Relaxed point defects in Zr2GeS4Se (Pnma)

Each is one defect in a periodic cell, named by the atoms that it adds and removes. Nearby atoms may have rearranged, and its site needn't be the most stable one. Unless it was free, the lattice is the bulk crystal's, which may come from another functional.

One interstitial S atom (Ge12S49Se12Zr24, charge -1, atomic moments summing to 0.7 μB), loosely relaxed in r2SCAN+rVV10:
97
Lattice="-8.8439 3.6908 0 0 11.0725 0 0 3.6908 -23.6455" pbc="T T T"
S -5.996 7.908 -23.07
S -5.977 12.38 -23.079
S -6.05 15.692 -22.871
Zr -7.188 10.147 -22.79
Zr -7.82 13.855 -22.411
Zr -7.847 17.511 -22.406
S -0.477 4.768 -22.255
S -0.472 8.157 -22.315
S -4.571 10.147 -22.324
S -0.777 11.976 -22.25
S -3.479 6.447 -20.788
S -3.471 13.851 -20.774
Zr -5.118 8.395 -20.617
Zr -5.113 11.906 -20.622
Zr -5.253 15.689 -20.511
S -6.997 10.155 -20.188
S -3.19 10.141 -20.061
S -6.965 6.516 -20.046
S -6.96 13.786 -20.047
Ge -3.091 6.489 -18.414
Ge -3.102 13.788 -18.397
Se -4.929 8.195 -17.774
Ge -3.464 10.134 -17.793
Se -4.922 12.096 -17.779
Se -4.678 15.69 -17.834
Se -0.376 4.617 -17.585
Se -0.425 11.969 -17.554
Se -0.341 8.338 -17.539
Ge -7.569 6.428 -17.123
Ge -7.532 10.134 -17.138
Ge -7.53 13.868 -17.047
S -2.536 6.482 -15.307
S -2.52 10.147 -15.302
S -2.555 13.841 -15.307
Zr -0.782 4.619 -14.933
Zr -0.725 8.297 -14.881
Zr -0.77 12.02 -14.877
S -7.877 6.468 -14.683
S -7.851 10.128 -14.702
S -7.873 13.858 -14.621
S -4.953 4.618 -13.273
S -4.955 8.306 -13.273
S -4.959 12 -13.271
Zr -3.206 6.459 -12.856
Zr -3.233 10.155 -12.852
Zr -3.212 13.845 -12.852
S -1.472 4.616 -12.463
S -1.485 8.309 -12.44
S -1.49 12.003 -12.433
S -7.38 6.456 -11.224
S -7.375 10.15 -11.222
S -7.375 13.841 -11.216
Zr -5.642 4.618 -10.8
Zr -5.648 8.299 -10.799
Zr -5.645 11.999 -10.79
S -3.902 6.459 -10.376
S -3.903 10.147 -10.377
S -3.904 13.846 -10.375
S -0.987 4.611 -9.065
S -0.985 8.307 -9.067
S -0.988 11.994 -9.058
Zr -8.095 6.45 -8.763
Zr -8.097 10.14 -8.761
Zr -8.091 13.836 -8.757
S -6.323 4.612 -8.346
S -6.325 8.302 -8.347
S -6.325 11.989 -8.341
Ge -1.399 4.617 -6.66
Ge -1.396 8.321 -6.674
Ge -1.394 12.005 -6.659
Se -8.578 6.456 -6.132
Se -8.593 10.149 -6.13
Se -8.579 13.84 -6.128
Se -4.135 6.462 -5.882
Se -4.139 2.749 -5.817
Se -4.161 10.165 -5.803
Ge -5.752 4.62 -5.219
Ge -5.771 8.309 -5.219
Ge -5.789 12.015 -5.182
S -1.767 4.574 -3.641
S -1.805 8.348 -3.62
S -1.803 11.976 -3.562
Zr -3.536 2.756 -3.16
Zr -3.509 6.441 -3.25
Zr -3.589 10.15 -3.143
S -5.27 4.628 -2.864
S -5.29 8.268 -2.864
S -5.31 12.015 -2.818
S -8.146 6.413 -1.548
S -8.212 10.199 -1.413
S -8.266 13.834 -1.396
Zr -1.12 0.932 -1.05
Zr -1.008 4.597 -1.143
Zr -1.123 8.31 -1.139
S -2.785 6.4 -0.87
S -2.848 2.805 -0.73
S -2.904 10.17 -0.713

One interstitial Se atom (Ge12S48Se13Zr24, charge -2), loosely relaxed in r2SCAN+rVV10:
97
Lattice="-8.8439 3.6908 0 0 11.0725 0 0 3.6908 -23.6455" pbc="T T T"
S -5.787 8.259 -23.059
S -5.835 12.049 -22.971
S -5.894 15.682 -22.946
Zr -7.587 13.844 -22.759
Zr -7.476 10.149 -22.712
Zr -7.585 17.532 -22.621
S -0.432 8.26 -22.507
S -0.488 4.652 -22.341
S -0.553 12.008 -22.323
S -3.671 6.014 -20.942
S -3.646 10.571 -20.95
Zr -4.764 8.302 -20.619
S -3.782 13.848 -20.589
Zr -5.559 12.037 -20.291
Zr -5.588 15.647 -20.271
S -7.031 6.637 -20.181
S -7.014 9.977 -20.244
S -7.381 13.821 -20.215
Se -1.944 8.286 -20.021
Ge -2.936 6.454 -18.673
Ge -2.911 10.121 -18.683
Ge -3.487 13.831 -18.235
Se -4.653 8.302 -17.966
Se -5.094 11.972 -17.713
Se -5.101 15.713 -17.692
Se -0.343 4.637 -17.479
Se -0.256 11.988 -17.478
Se -0.103 8.282 -17.385
Ge -7.478 6.482 -16.975
Ge -7.399 10.063 -16.851
Ge -7.288 13.868 -16.877
S -2.513 6.493 -15.259
S -2.491 10.138 -15.247
S -2.541 13.841 -15.243
Zr -0.767 4.621 -14.876
Zr -0.729 12.008 -14.883
Zr -0.678 8.31 -14.831
S -7.852 6.477 -14.566
S -7.841 10.1 -14.471
S -7.831 13.876 -14.49
S -4.931 4.618 -13.205
S -4.931 8.31 -13.205
S -4.931 11.992 -13.198
Zr -3.168 6.465 -12.831
Zr -3.158 10.151 -12.817
Zr -3.17 13.838 -12.807
S -1.467 4.618 -12.381
S -1.456 8.307 -12.359
S -1.452 11.998 -12.383
S -7.348 6.46 -11.163
S -7.347 10.151 -11.151
S -7.348 13.837 -11.149
Zr -5.605 4.615 -10.748
Zr -5.6 8.306 -10.744
Zr -5.602 11.994 -10.738
S -3.883 6.459 -10.316
S -3.88 10.15 -10.307
S -3.883 13.842 -10.305
S -0.979 4.615 -9.052
S -0.984 8.304 -9.037
S -0.981 11.992 -9.042
Zr -8.094 6.452 -8.728
Zr -8.091 10.141 -8.721
Zr -8.09 13.83 -8.719
S -6.337 4.612 -8.285
S -6.335 8.3 -8.282
S -6.334 11.989 -8.277
Ge -1.445 4.628 -6.662
Ge -1.435 8.319 -6.653
Ge -1.439 12.001 -6.656
Se -8.647 6.46 -6.091
Se -8.642 10.149 -6.082
Se -8.633 13.842 -6.081
Se -4.226 2.76 -5.792
Se -4.22 6.468 -5.79
Se -4.237 10.151 -5.765
Ge -5.848 4.627 -5.19
Ge -5.862 8.311 -5.18
Ge -5.864 12.01 -5.173
S -1.899 4.608 -3.68
S -1.9 8.319 -3.596
S -1.902 11.975 -3.611
Zr -3.63 2.753 -3.146
Zr -3.632 6.457 -3.145
Zr -3.643 10.142 -3.112
S -5.366 4.613 -2.826
S -5.38 8.294 -2.811
S -5.378 12.005 -2.804
S -8.231 6.405 -1.617
S -8.271 10.206 -1.609
S -8.267 13.831 -1.529
Zr -1.087 4.595 -1.244
Zr -1.121 0.917 -1.133
Zr -1.177 8.326 -1.106
S -2.865 2.784 -0.748
S -2.873 6.423 -0.746
S -2.921 10.17 -0.69

One interstitial Se atom (Ge12S48Se13Zr24, charge -1, atomic moments summing to 0.7 μB), loosely relaxed in r2SCAN+rVV10:
97
Lattice="-8.8439 3.6908 0 0 11.0725 0 0 3.6908 -23.6455" pbc="T T T"
S -5.801 8.271 -23.035
S -5.873 12.058 -22.941
S -5.902 15.683 -22.938
Zr -7.522 10.143 -22.697
Zr -7.636 13.863 -22.736
Zr -7.607 17.537 -22.623
S -0.468 8.261 -22.454
S -0.503 4.644 -22.314
S -0.571 12.025 -22.293
S -3.633 6.077 -20.934
S -3.65 10.574 -20.925
Zr -4.81 8.322 -20.609
S -3.743 13.86 -20.582
Zr -5.549 12.051 -20.321
Zr -5.539 15.665 -20.324
S -7.013 6.632 -20.171
S -7.011 10.003 -20.212
S -7.346 13.853 -20.194
Se -2.019 8.347 -19.886
Ge -3.014 6.463 -18.593
Ge -3.083 10.168 -18.568
Ge -3.472 13.878 -18.217
Se -4.744 8.285 -17.921
Se -5.085 12.037 -17.666
Se -5.11 15.721 -17.671
Se -0.353 4.644 -17.539
Se -0.285 11.925 -17.536
Se -0.067 8.276 -17.408
Ge -7.539 6.457 -17.09
Ge -7.394 10.039 -16.886
Ge -7.288 13.861 -16.939
S -2.465 6.492 -15.278
S -2.458 10.119 -15.272
S -2.503 13.821 -15.264
Zr -0.74 4.604 -14.885
Zr -0.703 11.994 -14.886
Zr -0.646 8.3 -14.83
S -7.812 6.457 -14.659
S -7.751 13.868 -14.573
S -7.809 10.087 -14.505
S -4.905 4.611 -13.23
S -4.904 8.304 -13.226
S -4.904 11.982 -13.218
Zr -3.16 6.457 -12.832
Zr -3.142 10.141 -12.834
Zr -3.164 13.832 -12.813
S -1.438 4.608 -12.412
S -1.423 8.298 -12.384
S -1.419 11.99 -12.417
S -7.333 6.453 -11.181
S -7.331 10.145 -11.167
S -7.333 13.83 -11.17
Zr -5.601 4.607 -10.757
Zr -5.593 8.3 -10.751
Zr -5.592 11.986 -10.744
S -3.864 6.452 -10.338
S -3.857 10.142 -10.336
S -3.861 13.835 -10.328
S -0.969 4.61 -9.068
S -0.971 8.297 -9.055
S -0.97 11.988 -9.061
Zr -8.086 6.447 -8.736
Zr -8.081 10.135 -8.726
Zr -8.083 13.825 -8.727
S -6.32 4.607 -8.303
S -6.318 8.293 -8.297
S -6.318 11.985 -8.291
Ge -1.438 4.622 -6.681
Ge -1.432 8.314 -6.673
Ge -1.437 11.996 -6.676
Se -8.644 6.453 -6.103
Se -8.639 10.146 -6.093
Se -8.632 13.838 -6.093
Se -4.231 2.76 -5.775
Se -4.226 6.465 -5.77
Se -4.24 10.149 -5.749
Ge -5.855 4.624 -5.169
Ge -5.868 8.309 -5.157
Ge -5.869 12.007 -5.154
S -1.902 4.608 -3.652
S -1.901 8.316 -3.575
S -1.902 11.977 -3.592
Zr -3.642 2.753 -3.138
Zr -3.644 6.455 -3.133
Zr -3.654 10.141 -3.106
S -5.376 4.612 -2.805
S -5.388 8.296 -2.788
S -5.386 12.002 -2.785
S -8.245 6.42 -1.578
S -8.284 10.197 -1.577
S -8.277 13.833 -1.505
Zr -1.121 4.599 -1.217
Zr -1.146 0.919 -1.124
Zr -1.197 8.325 -1.093
S -2.882 2.78 -0.725
S -2.892 6.431 -0.719
S -2.929 10.17 -0.671

One interstitial Zr atom (Ge12S48Se12Zr25, charge +4), loosely relaxed in r2SCAN+rVV10:
97
Lattice="-8.8439 3.6908 0 0 11.0725 0 0 3.6908 -23.6455" pbc="T T T"
S -5.837 11.979 -23.015
S -5.812 15.733 -23
S -5.738 8.287 -22.896
Zr -7.495 13.898 -22.685
Zr -7.544 10.133 -22.644
Zr -7.624 17.489 -22.577
Zr -3.096 8.298 -22.473
S -0.51 8.322 -22.348
S -0.462 11.955 -22.258
S -0.444 4.635 -22.249
S -3.376 13.845 -20.8
S -3.473 6.572 -20.708
S -3.48 10.036 -20.713
Zr -5.132 12.062 -20.522
Zr -5.133 15.637 -20.496
Zr -5.425 8.313 -20.205
S -6.921 13.842 -20.176
S -6.999 6.378 -20.098
S -7.008 10.243 -20.147
Ge -2.972 13.817 -18.324
Ge -2.978 6.451 -17.895
Ge -2.977 10.106 -17.897
Se -4.671 11.999 -17.88
Se -4.675 15.662 -17.867
Se -4.758 8.298 -17.669
Se -0.201 4.634 -17.557
Se -0.222 8.306 -17.563
Se -0.254 11.993 -17.562
Ge -7.46 6.433 -16.925
Ge -7.423 10.164 -16.889
Ge -7.446 13.847 -16.929
S -2.564 6.461 -15.394
S -2.572 10.164 -15.394
S -2.553 13.854 -15.36
Zr -0.773 4.599 -14.908
Zr -0.749 8.321 -14.917
Zr -0.785 12.033 -14.909
S -7.88 6.456 -14.58
S -7.899 10.154 -14.56
S -7.897 13.852 -14.585
S -5.008 4.616 -13.302
S -5.017 8.305 -13.305
S -5.01 11.998 -13.302
Zr -3.279 13.844 -12.873
Zr -3.307 6.462 -12.842
Zr -3.31 10.152 -12.843
S -1.53 4.633 -12.497
S -1.538 8.308 -12.521
S -1.535 11.98 -12.497
S -7.413 6.454 -11.202
S -7.415 10.154 -11.205
S -7.414 13.839 -11.203
Zr -5.675 4.602 -10.804
Zr -5.69 8.307 -10.808
Zr -5.675 12.005 -10.805
S -3.923 6.461 -10.411
S -3.921 10.148 -10.411
S -3.917 13.839 -10.41
S -1.01 4.609 -9.058
S -1.009 8.304 -9.083
S -1.01 11.995 -9.066
Zr -8.11 10.144 -8.752
Zr -8.108 6.446 -8.746
Zr -8.115 13.833 -8.741
S -6.328 4.606 -8.335
S -6.326 8.304 -8.34
S -6.329 11.991 -8.337
Ge -1.389 4.62 -6.698
Ge -1.431 8.304 -6.732
Ge -1.417 12.015 -6.71
Se -8.602 6.457 -6.097
Se -8.619 10.158 -6.102
Se -8.647 13.833 -6.099
Se -4.253 2.767 -5.797
Se -4.25 6.443 -5.808
Se -4.167 10.152 -5.767
Ge -5.865 8.344 -5.259
Ge -5.93 4.62 -5.206
Ge -5.876 11.969 -5.234
S -1.897 4.602 -3.673
S -1.878 8.273 -3.532
S -1.881 12.014 -3.517
Zr -3.724 6.462 -3.251
Zr -3.721 2.748 -3.241
Zr -3.671 10.14 -3.155
S -5.391 4.614 -2.794
S -5.394 8.301 -2.83
S -5.396 11.989 -2.811
S -8.174 6.399 -1.503
S -8.162 10.2 -1.533
S -8.216 13.84 -1.453
Zr -0.936 4.619 -1.432
Zr -1.132 0.862 -1.12
Zr -1.133 8.354 -1.146
S -2.827 2.848 -0.688
S -2.83 6.374 -0.696
S -2.862 10.137 -0.655

One interstitial Zr atom (Ge12S48Se12Zr25, charge +3, atomic moments summing to 0.7 μB), loosely relaxed in r2SCAN+rVV10:
97
Lattice="-8.8439 3.6908 0 0 11.0725 0 0 3.6908 -23.6455" pbc="T T T"
S -5.848 11.976 -23.008
S -5.829 15.719 -22.998
S -5.765 8.301 -22.927
Zr -7.519 13.881 -22.664
Zr -7.57 10.148 -22.614
Zr -7.621 17.489 -22.552
Zr -3.155 8.301 -22.485
S -0.523 8.314 -22.301
S -0.461 4.63 -22.24
S -0.473 11.96 -22.243
S -3.415 13.84 -20.84
S -3.439 6.517 -20.704
S -3.461 10.092 -20.707
Zr -5.169 12.046 -20.513
Zr -5.15 15.657 -20.497
Zr -5.347 8.309 -20.298
S -6.937 13.852 -20.157
S -7.004 6.397 -20.093
S -7.006 10.213 -20.128
Ge -2.972 13.815 -18.407
Ge -2.982 6.465 -17.966
Ge -2.993 10.094 -17.97
Se -4.662 12.004 -17.88
Se -4.657 15.661 -17.875
Se -4.744 8.295 -17.686
Se -0.204 4.625 -17.551
Se -0.222 8.312 -17.554
Se -0.242 11.994 -17.555
Ge -7.448 6.436 -16.929
Ge -7.424 10.157 -16.91
Ge -7.44 13.846 -16.922
S -2.557 6.463 -15.385
S -2.563 10.161 -15.387
S -2.545 13.853 -15.354
Zr -0.772 4.607 -14.91
Zr -0.757 8.32 -14.915
Zr -0.784 12.025 -14.911
S -7.884 6.457 -14.579
S -7.895 10.156 -14.568
S -7.897 13.848 -14.576
S -5 4.616 -13.298
S -5.007 8.307 -13.302
S -5.001 11.999 -13.3
Zr -3.288 6.463 -12.859
Zr -3.289 10.154 -12.86
Zr -3.265 13.843 -12.879
S -1.524 4.631 -12.49
S -1.529 8.308 -12.506
S -1.526 11.984 -12.489
S -7.41 6.455 -11.213
S -7.41 10.153 -11.213
S -7.408 13.841 -11.209
Zr -5.672 4.608 -10.803
Zr -5.688 8.306 -10.809
Zr -5.673 12.003 -10.805
S -3.92 6.462 -10.418
S -3.92 10.147 -10.419
S -3.918 13.841 -10.411
S -1.004 4.609 -9.088
S -1.007 8.306 -9.091
S -1.007 11.996 -9.078
Zr -8.107 6.449 -8.756
Zr -8.111 10.142 -8.757
Zr -8.112 13.833 -8.748
S -6.331 4.609 -8.337
S -6.33 8.304 -8.343
S -6.332 11.99 -8.34
Ge -1.417 4.62 -6.728
Ge -1.435 8.307 -6.736
Ge -1.424 12.013 -6.719
Se -8.621 6.463 -6.115
Se -8.636 10.151 -6.116
Se -8.648 13.836 -6.108
Se -4.257 2.77 -5.795
Se -4.254 6.446 -5.802
Se -4.178 10.15 -5.765
Ge -5.921 4.621 -5.179
Ge -5.864 8.342 -5.22
Ge -5.873 11.971 -5.208
S -1.886 4.604 -3.632
S -1.866 8.278 -3.53
S -1.873 12.006 -3.518
Zr -3.697 2.748 -3.235
Zr -3.7 6.462 -3.239
Zr -3.66 10.138 -3.144
S -5.376 4.614 -2.785
S -5.387 8.299 -2.81
S -5.383 11.99 -2.8
S -8.182 6.416 -1.491
S -8.176 10.185 -1.507
S -8.206 13.832 -1.441
Zr -0.985 4.613 -1.334
Zr -1.106 0.87 -1.111
Zr -1.125 8.35 -1.133
S -2.846 2.811 -0.682
S -2.857 6.41 -0.688
S -2.856 10.142 -0.659

One interstitial Ge atom (Ge13S48Se12Zr24, charge +2), loosely relaxed in r2SCAN+rVV10:
97
Lattice="-8.8439 3.6908 0 0 11.0725 0 0 3.6908 -23.6455" pbc="T T T"
S -5.874 8.302 -22.959
S -5.791 11.932 -23.022
S -5.784 15.761 -23.028
Zr -7.375 13.853 -22.868
Zr -7.591 10.12 -22.552
Zr -7.595 17.556 -22.574
S -0.449 8.41 -22.161
S -0.453 11.897 -22.168
S -0.487 4.611 -22.137
S -3.367 6.5 -20.789
S -3.394 10.14 -20.753
S -3.374 13.826 -20.807
Zr -5.176 8.268 -20.48
Zr -5.14 12.032 -20.531
Zr -5.065 15.716 -20.533
Ge -0.833 10.147 -20.402
S -6.897 13.857 -20.252
S -6.901 6.435 -20.107
S -6.888 10.169 -20.111
Ge -2.973 13.819 -18.365
Ge -2.985 6.459 -18.347
Ge -3.119 10.135 -18.131
Se -4.723 12.041 -17.863
Se -4.639 15.678 -17.895
Se -4.735 8.27 -17.826
Se -0.223 4.615 -17.58
Se -0.204 8.306 -17.563
Se -0.236 11.995 -17.563
Ge -7.443 6.447 -16.968
Ge -7.429 10.129 -16.966
Ge -7.425 13.848 -16.924
S -2.55 10.154 -15.367
S -2.533 6.47 -15.343
S -2.538 13.847 -15.343
Zr -0.771 4.625 -14.915
Zr -0.769 8.313 -14.905
Zr -0.779 12.011 -14.902
S -7.873 6.459 -14.608
S -7.868 10.152 -14.606
S -7.873 13.848 -14.586
S -4.975 4.618 -13.273
S -4.976 8.299 -13.281
S -4.975 12.004 -13.279
Zr -3.238 6.455 -12.857
Zr -3.261 10.15 -12.858
Zr -3.241 13.851 -12.855
S -1.477 4.617 -12.476
S -1.487 8.315 -12.483
S -1.493 11.99 -12.48
S -7.363 6.458 -11.174
S -7.368 10.15 -11.177
S -7.365 13.841 -11.172
Zr -5.625 4.613 -10.773
Zr -5.63 8.306 -10.783
Zr -5.631 11.997 -10.781
S -3.873 6.462 -10.389
S -3.871 10.151 -10.396
S -3.872 13.837 -10.387
S -0.959 4.614 -9.039
S -0.96 8.304 -9.046
S -0.961 11.995 -9.039
Zr -8.063 6.451 -8.708
Zr -8.061 10.143 -8.713
Zr -8.065 13.833 -8.707
S -6.287 4.61 -8.303
S -6.284 8.303 -8.31
S -6.284 11.992 -8.309
Ge -1.401 4.624 -6.679
Ge -1.409 8.307 -6.688
Ge -1.407 12.007 -6.678
Se -8.61 6.459 -6.068
Se -8.61 10.152 -6.072
Se -8.622 13.837 -6.069
Se -4.187 2.773 -5.697
Se -4.209 6.451 -5.698
Se -4.179 10.148 -5.709
Ge -5.856 8.322 -5.161
Ge -5.844 12.002 -5.179
Ge -5.867 4.613 -5.143
S -1.917 4.609 -3.49
S -1.913 8.291 -3.496
S -1.887 11.995 -3.449
Zr -3.702 2.745 -3.081
Zr -3.732 6.448 -3.086
Zr -3.693 10.159 -3.094
S -5.425 8.314 -2.761
S -5.432 11.991 -2.771
S -5.435 4.602 -2.739
S -8.293 10.145 -1.533
S -8.312 6.478 -1.355
S -8.312 13.822 -1.366
Zr -1.247 4.623 -1.106
Zr -1.248 8.297 -1.115
Zr -1.234 0.926 -1.007
S -2.935 2.79 -0.588
S -2.936 6.458 -0.599
S -2.933 10.125 -0.6

One interstitial Ge atom (Ge13S48Se12Zr24, charge +1, atomic moments summing to 0.6 μB), loosely relaxed in r2SCAN+rVV10:
97
Lattice="-8.8439 3.6908 0 0 11.0725 0 0 3.6908 -23.6455" pbc="T T T"
S -5.861 8.298 -22.988
S -5.791 11.921 -23.037
S -5.783 15.757 -23.037
Zr -7.396 13.852 -22.868
Zr -7.614 10.134 -22.585
Zr -7.6 17.567 -22.602
S -0.451 8.415 -22.167
S -0.457 11.9 -22.163
S -0.499 4.614 -22.144
S -3.413 6.505 -20.808
S -3.434 10.141 -20.767
S -3.415 13.826 -20.82
Zr -5.198 12.038 -20.553
Zr -5.238 8.286 -20.509
Zr -5.11 15.722 -20.55
Ge -0.862 10.159 -20.412
S -6.935 13.866 -20.244
S -6.934 6.438 -20.109
S -6.927 10.177 -20.112
Ge -3 6.465 -18.395
Ge -2.988 13.81 -18.405
Ge -3.135 10.127 -18.194
Se -4.722 12.035 -17.871
Se -4.633 15.678 -17.902
Se -4.737 8.267 -17.838
Se -0.223 4.617 -17.558
Se -0.201 8.31 -17.544
Se -0.235 11.997 -17.54
Ge -7.438 6.448 -16.958
Ge -7.423 10.131 -16.957
Ge -7.421 13.85 -16.916
S -2.535 6.469 -15.33
S -2.543 10.155 -15.347
S -2.54 13.847 -15.327
Zr -0.772 4.625 -14.906
Zr -0.767 8.31 -14.897
Zr -0.777 12.014 -14.892
S -7.874 6.463 -14.589
S -7.87 10.149 -14.589
S -7.876 13.848 -14.571
S -4.977 4.619 -13.269
S -4.978 8.3 -13.272
S -4.976 12.003 -13.271
Zr -3.24 6.457 -12.854
Zr -3.258 10.149 -12.854
Zr -3.244 13.852 -12.85
S -1.485 4.618 -12.461
S -1.493 8.313 -12.466
S -1.501 11.993 -12.462
S -7.365 6.455 -11.174
S -7.37 10.15 -11.178
S -7.368 13.841 -11.173
Zr -5.628 4.612 -10.769
Zr -5.637 8.306 -10.775
Zr -5.637 11.997 -10.773
S -3.881 6.462 -10.38
S -3.881 10.151 -10.385
S -3.88 13.836 -10.376
S -0.963 4.613 -9.037
S -0.964 8.304 -9.043
S -0.965 11.994 -9.038
Zr -8.072 6.451 -8.707
Zr -8.07 10.142 -8.712
Zr -8.073 13.833 -8.706
S -6.292 4.609 -8.307
S -6.292 8.302 -8.311
S -6.291 11.992 -8.31
Ge -1.405 4.623 -6.662
Ge -1.412 8.306 -6.67
Ge -1.411 12.007 -6.664
Se -8.607 6.458 -6.074
Se -8.605 10.15 -6.08
Se -8.617 13.838 -6.076
Se -4.187 2.778 -5.698
Se -4.201 6.455 -5.698
Se -4.181 10.149 -5.709
Ge -5.848 4.621 -5.113
Ge -5.841 8.32 -5.138
Ge -5.83 12.007 -5.147
S -1.88 4.604 -3.501
S -1.876 8.292 -3.503
S -1.869 11.991 -3.475
Zr -3.654 2.752 -3.071
Zr -3.664 6.443 -3.071
Zr -3.65 10.144 -3.081
S -5.389 8.307 -2.761
S -5.391 11.993 -2.764
S -5.394 4.607 -2.732
S -8.294 10.138 -1.55
S -8.288 6.447 -1.403
S -8.291 13.824 -1.393
Zr -1.206 4.605 -1.07
Zr -1.219 8.293 -1.078
Zr -1.192 0.922 -1.019
S -2.914 2.779 -0.595
S -2.91 6.458 -0.601
S -2.916 10.137 -0.61

S in place of one Zr atom (Ge12S49Se12Zr23, charge +2), loosely relaxed in r2SCAN+rVV10:
96
Lattice="-8.8439 3.6908 0 0 11.0725 0 0 3.6908 -23.6455" pbc="T T T"
S -5.904 11.98 -22.994
S -5.894 15.678 -23.004
S -5.818 8.292 -22.817
Zr -7.674 17.505 -22.674
Zr -7.69 10.164 -22.634
Zr -7.639 13.837 -22.574
S -0.54 4.599 -22.21
S -0.538 8.293 -22.164
S -0.531 12.002 -22.15
S -3.56 6.568 -20.852
S -3.536 10.051 -20.844
S -3.427 13.83 -20.805
S -5.414 8.263 -20.573
Zr -5.157 11.938 -20.577
Zr -5.147 15.705 -20.585
S -6.897 6.602 -20.16
S -6.908 9.999 -20.153
S -6.917 13.841 -20.142
Ge -3.092 6.484 -18.525
Ge -3.117 10.1 -18.53
Ge -3.078 13.822 -18.414
Se -4.727 8.279 -17.938
Se -4.684 11.959 -17.869
Se -4.673 15.692 -17.882
Se -0.255 4.623 -17.598
Se -0.252 8.313 -17.634
Se -0.225 12.022 -17.637
Ge -7.481 13.85 -17.06
Ge -7.472 6.495 -17.011
Ge -7.486 10.159 -17.035
S -2.52 6.477 -15.343
S -2.518 10.163 -15.346
S -2.515 13.857 -15.34
Zr -0.773 4.639 -14.894
Zr -0.775 8.324 -14.908
Zr -0.772 12.01 -14.912
S -7.842 6.475 -14.653
S -7.841 10.171 -14.663
S -7.841 13.855 -14.682
S -4.954 4.624 -13.284
S -4.955 8.313 -13.285
S -4.953 12.001 -13.284
Zr -3.228 6.47 -12.867
Zr -3.226 10.155 -12.869
Zr -3.231 13.85 -12.865
S -1.466 4.624 -12.472
S -1.458 8.315 -12.481
S -1.46 12.006 -12.488
S -7.363 6.46 -11.193
S -7.368 10.153 -11.195
S -7.367 13.843 -11.198
Zr -5.624 4.613 -10.784
Zr -5.624 8.311 -10.784
Zr -5.626 11.998 -10.786
S -3.877 6.464 -10.393
S -3.872 10.156 -10.394
S -3.874 13.841 -10.392
S -0.981 4.615 -9.026
S -0.981 8.303 -9.03
S -0.981 11.994 -9.034
Zr -8.076 6.452 -8.739
Zr -8.071 10.144 -8.74
Zr -8.074 13.833 -8.742
S -6.304 4.611 -8.324
S -6.304 8.301 -8.326
S -6.303 11.994 -8.327
Ge -1.38 8.308 -6.653
Ge -1.389 12.002 -6.657
Ge -1.379 4.622 -6.648
Se -8.597 6.457 -6.074
Se -8.587 10.151 -6.073
Se -8.597 13.843 -6.077
Se -4.175 10.141 -5.753
Se -4.179 2.77 -5.744
Se -4.174 6.446 -5.734
Ge -5.819 4.614 -5.159
Ge -5.811 8.303 -5.179
Ge -5.811 11.994 -5.188
S -1.887 4.601 -3.487
S -1.886 8.294 -3.485
S -1.896 11.981 -3.503
Zr -3.662 2.747 -3.083
Zr -3.665 6.445 -3.078
Zr -3.669 10.135 -3.088
S -5.407 4.604 -2.762
S -5.415 8.292 -2.792
S -5.417 11.985 -2.801
S -8.299 13.838 -1.455
S -8.289 6.439 -1.445
S -8.307 10.14 -1.425
Zr -1.225 0.922 -1.046
Zr -1.206 4.615 -1.04
Zr -1.219 8.277 -1.033
S -2.945 2.763 -0.633
S -2.942 6.446 -0.614
S -2.947 10.137 -0.632
